Relaxed point defects in CdFRbS (P63mc)

Each is one defect in a periodic cell, named by the atoms that it adds and removes. Nearby atoms may have rearranged, and its site needn't be the most stable one. Unless it was free, the lattice is the bulk crystal's, which may come from another functional.

O in place of one F atom (Cd14F13ORb14S14, charge -1), relaxed in r2SCAN+rVV10:
56
Lattice="10.5287 -3.6472 0 8.4229 7.2945 0 0 0 12.9162" pbc="T T T"
Cd 4.185 -0.033 0.011
Cd 8.464 -0.006 0.012
Cd 6.302 3.687 0.013
Cd 10.531 -3.642 0.371
F 4.268 -0.016 2.191
F 12.647 0.041 2.178
F 8.406 0.058 2.192
F 6.268 3.6 2.193
F 10.556 3.614 2.179
F 14.696 3.637 2.177
O 10.528 -3.645 2.414
Rb 6.359 -1.243 3.297
Rb 10.526 -1.193 3.318
Rb 4.163 2.404 3.3
Rb 12.634 2.431 3.337
Rb 16.827 2.416 3.313
Rb 8.423 2.481 3.297
Rb 10.549 6.068 3.315
S 8.41 -2.421 5.806
S 2.122 1.22 5.81
S 6.316 1.215 5.764
S 10.526 1.23 5.812
S 14.728 1.205 5.811
S 8.419 4.845 5.807
S 12.648 4.857 5.812
Cd 0 0.001 6.417
Cd 4.22 0 6.485
Cd 8.42 0.009 6.484
Cd 12.622 -0.003 6.5
Cd 6.313 3.643 6.485
Cd 14.752 3.64 6.498
Cd 10.531 3.662 6.5
F 0.002 0.002 8.604
F 4.228 0.01 8.667
F 8.408 0.009 8.665
F 12.621 0.001 8.681
F 6.319 3.63 8.667
F 14.754 3.636 8.679
F 10.533 3.665 8.681
Rb 8.453 -2.438 9.788
Rb 2.087 1.199 9.786
Rb 6.319 1.217 9.82
Rb 10.516 1.228 9.79
Rb 14.741 1.202 9.792
Rb 8.416 4.895 9.79
Rb 12.652 4.87 9.79
S 6.332 -1.215 12.244
S 10.525 -1.237 12.168
S 4.205 2.423 12.242
S 8.419 2.446 12.243
S 12.636 2.434 12.222
S 16.87 2.442 12.172
S 10.514 6.096 12.17
Cd 12.594 -0.017 12.913
Cd 14.777 3.619 12.913
Cd 10.535 3.691 12.915

O in place of one F atom (Cd14F13ORb14S14, charge +1), loosely relaxed in r2SCAN+rVV10:
56
Lattice="10.5287 -3.6472 0 8.4229 7.2945 0 0 0 12.9162" pbc="T T T"
Cd 6.299 3.58 0.019
Cd 14.654 3.675 0.015
F 4.244 -0.052 2.132
F 8.25 0.002 2.12
F 12.655 0.056 2.157
F 10.452 3.471 2.163
F 6.288 3.659 2.188
F 14.733 3.671 2.186
Rb 10.451 -1.078 3.151
Rb 10.581 5.935 3.168
Rb 4.163 2.371 3.294
Rb 8.331 2.377 3.331
Rb 12.632 2.439 3.313
Rb 16.828 2.435 3.265
Rb 6.269 -1.229 3.371
O 1.859 1.081 4.365
S 8.427 -2.451 5.714
S 10.506 1.2 5.719
S 14.731 1.207 5.71
S 8.398 4.869 5.694
S 6.303 1.19 5.793
S 12.598 4.837 5.756
S 2.032 1.181 5.944
Cd 6.301 3.637 6.438
Cd 10.482 3.633 6.436
Cd 14.726 3.639 6.43
Cd 4.237 -0.05 6.488
Cd 8.425 -0.024 6.462
Cd 12.622 0.069 6.474
Cd 18.829 3.568 6.586
F 8.419 -0.038 8.635
F 12.639 -0.042 8.646
F 10.478 3.596 8.61
F 14.703 3.64 8.604
F 6.295 3.674 8.611
F 4.118 -0.001 8.659
F 8.387 7.261 8.766
Rb 6.285 1.214 9.669
Rb 10.516 1.172 9.741
Rb 14.731 1.223 9.746
Rb 12.57 4.835 9.712
Rb 8.346 -2.439 9.753
Rb 2.076 1.224 9.821
Rb 8.406 4.788 9.768
S 6.256 -1.242 12.1
S 8.374 2.394 12.148
S 4.199 2.423 12.168
S 12.606 2.427 12.16
S 16.798 2.418 12.337
S 10.493 -1.218 12.356
S 10.495 6.033 12.357
Cd 18.917 3.627 12.619
Cd 4.222 0.01 12.887
Cd 8.301 -0.016 12.872
Cd 12.665 0.018 12.913
Cd 10.476 3.534 12.913

O in place of one F atom (Cd14F13ORb14S14, atomic moments summing to 0.8 μB), loosely relaxed in r2SCAN+rVV10:
56
Lattice="10.5287 -3.6472 0 8.4229 7.2945 0 0 0 12.9162" pbc="T T T"
Cd 4.213 -0.002 0.012
Cd 8.438 0.007 0.013
Cd 12.625 0.004 0.008
Cd 14.74 3.645 0.013
Cd 6.313 3.656 0.016
Cd 10.535 3.664 0.012
Cd 8.419 7.282 0.076
F 4.202 -0.01 2.193
F 8.415 0.02 2.193
F 12.637 0.004 2.189
F 6.297 3.645 2.195
F 10.55 3.635 2.192
F 14.745 3.643 2.194
O 8.402 7.221 2.23
Rb 6.317 -1.213 3.302
Rb 4.204 2.422 3.307
Rb 8.423 2.45 3.302
Rb 12.645 2.426 3.319
Rb 10.521 -1.141 3.353
Rb 16.791 2.39 3.373
Rb 10.586 6.026 3.371
S 8.423 -2.426 5.766
S 2.107 1.215 5.764
S 6.317 1.216 5.757
S 10.527 1.228 5.789
S 14.737 1.209 5.786
S 8.422 4.86 5.784
S 12.645 4.861 5.793
Cd 10.529 -3.642 6.47
Cd 4.216 0.007 6.478
Cd 8.42 0.007 6.477
Cd 12.628 -0.001 6.48
Cd 6.318 3.641 6.482
Cd 14.752 3.646 6.483
Cd 10.532 3.658 6.49
F 10.53 -3.641 8.648
F 4.217 0.011 8.657
F 8.416 0.005 8.656
F 12.633 0.003 8.658
F 6.318 3.642 8.66
F 14.752 3.643 8.661
F 10.534 3.662 8.668
Rb 8.433 -2.428 9.78
Rb 2.102 1.216 9.776
Rb 6.319 1.219 9.79
Rb 10.526 1.224 9.772
Rb 14.74 1.213 9.777
Rb 8.42 4.877 9.779
Rb 12.649 4.872 9.775
S 6.326 -1.21 12.239
S 10.531 -1.219 12.216
S 4.211 2.435 12.233
S 8.426 2.445 12.235
S 12.634 2.44 12.22
S 16.848 2.442 12.221
S 10.53 6.093 12.213

O in place of one F atom (Cd14F13ORb14S14, charge +2, atomic moments summing to 0.7 μB), relaxed in r2SCAN+rVV10:
56
Lattice="10.5287 -3.6472 0 8.4229 7.2945 0 0 0 12.9162" pbc="T T T"
Cd 12.659 0.017 0.004
Cd 14.658 3.676 -0.001
F 8.262 0.002 2.112
F 10.454 3.473 2.146
F 4.186 -0.036 2.166
F 12.632 0.005 2.173
F 6.324 3.699 2.162
F 14.747 3.675 2.171
Rb 10.428 -1.114 3.099
Rb 10.527 5.922 3.101
Rb 4.224 2.419 3.198
Rb 12.64 2.427 3.233
Rb 16.845 2.463 3.205
Rb 6.259 -1.221 3.306
Rb 8.332 2.378 3.281
O 1.91 1.098 4.484
S 8.444 -2.419 5.7
S 10.474 1.199 5.662
S 14.75 1.215 5.661
S 8.41 4.839 5.658
S 12.592 4.798 5.674
S 6.258 1.207 5.755
S 2.079 1.243 6.019
Cd 6.291 3.643 6.446
Cd 10.493 3.611 6.44
Cd 14.738 3.636 6.407
Cd 4.382 -0.205 6.528
Cd 8.399 0.013 6.468
Cd 12.611 0.226 6.474
Cd 18.656 3.436 6.603
F 12.634 -0.057 8.612
F 4.086 -0.002 8.638
F 8.387 -0.015 8.624
F 10.491 3.593 8.597
F 6.298 3.695 8.603
F 14.7 3.654 8.568
F 0.01 -0.003 8.711
Rb 6.259 1.233 9.705
Rb 8.35 -2.428 9.76
Rb 10.512 1.165 9.761
Rb 14.719 1.232 9.762
Rb 8.422 4.799 9.779
Rb 12.57 4.831 9.757
Rb 2.089 1.24 9.885
S 6.248 -1.233 12.111
S 8.376 2.398 12.13
S 4.198 2.428 12.199
S 12.608 2.419 12.169
S 16.797 2.426 12.302
S 10.49 -1.215 12.361
S 10.49 6.038 12.368
Cd 18.909 3.629 12.613
Cd 4.215 0.01 12.91
Cd 8.299 -0.007 12.858
Cd 10.475 3.532 12.892
Cd 6.311 3.599 12.905
